Relaxed crystal structures

CuAgBe4 (F-43m), relaxed in r2SCAN:
{"group": "F-43m", "cell": {"a": 6.179}, "sites": [["Cu", "4a", 0, 0, 0], ["Be", "16e", 0.6256, 0.6256, 0.6256], ["Ag", "4c", 0.25, 0.25, 0.25]]}
